Relaxed crystal structures

SbCl5 (P63/mmc), relaxed in rev-vdW-DF2:
{"group": "P6_3/mmc", "cell": {"a": 7.394, "c": 7.908}, "sites": [["Sb", "2c", "1/3", "2/3", 0.25], ["Cl", "4f", "1/3", "2/3", 0.5511], ["Cl", "6h", 0.1513, 0.3026, 0.25]]}

Lu(OH)2Cl (P21/m), relaxed in rev-vdW-DF2:
{"group": "P2_1/m", "cell": {"a": 6.203, "b": 3.503, "c": 6.529, "beta": 104.18}, "sites": [["Lu", "2e", 0.2227, 0.25, 0.3944], ["O", "2e", 0.0403, 0.25, 0.6603], ["O", "2e", 0.6052, 0.25, 0.4049], ["H", "2e", 0.126, 0.25, 0.8079], ["H", "2e", 0.6277, 0.25, 0.2613], ["Cl", "2e", 0.7252, 0.25, 0.9238]]}

HfTe4Cl6 (P-1), relaxed in rev-vdW-DF2:
{"group": "P-1", "cell": {"a": 6.698, "b": 6.702, "c": 8.013, "alpha": 73.54, "beta": 76.51, "gamma": 85.39}, "sites": [["Hf", "1a", 0, 0, 0], ["Te", "2i", 0.2701, 0.6807, 0.4494], ["Te", "2i", 0.489, 0.5897, 0.71], ["Cl", "2i", 0.1204, 0.6391, 0.1119], ["Cl", "2i", 0.2094, 0.0177, 0.6977], ["Cl", "2i", 0.2825, 0.1308, 0.0793]]}

SrCl2 (Fm-3m), relaxed in rev-vdW-DF2:
{"group": "Fm-3m", "cell": {"a": 6.959}, "sites": [["Sr", "4a", 0, 0, 0], ["Cl", "8c", 0.25, 0.25, 0.25]]}

CsAuCl4 (C2/c), relaxed in rev-vdW-DF2:
{"group": "C2/c", "cell": {"a": 12.63, "b": 6.109, "c": 9.999, "beta": 103.17}, "sites": [["Cs", "4e", 0, 0.2228, 0.25], ["Au", "4c", 0.25, 0.25, 0], ["Cl", "8f", 0.0633, 0.2745, 0.9273], ["Cl", "8f", 0.229, 0.0402, 0.642]]}

WCl4 (C2/m), relaxed in rev-vdW-DF2:
{"group": "C2/m", "cell": {"a": 11.733, "b": 6.451, "c": 8.147, "beta": 131.42}, "sites": [["W", "4g", 0, 0.2053, 0], ["Cl", "4i", 0.2217, 0, 0.1842], ["Cl", "4i", 0.3148, 0, 0.8459], ["Cl", "8j", 0.0299, 0.2382, 0.3078]]}

Cs2AgSbCl6 (Fm-3m), relaxed in rev-vdW-DF2:
{"group": "Fm-3m", "cell": {"a": 10.668}, "sites": [["Cs", "8c", 0.25, 0.25, 0.25], ["Ag", "4a", 0, 0, 0], ["Sb", "4b", 0.5, 0.5, 0.5], ["Cl", "24e", 0.2509, 0, 0]]}

LuBi2O4Cl (P4/mmm), relaxed in rev-vdW-DF2:
{"group": "P4/mmm", "cell": {"a": 3.847, "c": 8.907}, "sites": [["Lu", "1a", 0, 0, 0], ["Bi", "2h", 0.5, 0.5, 0.279], ["O", "4i", 0, 0.5, 0.1511], ["Cl", "1b", 0, 0, 0.5]]}
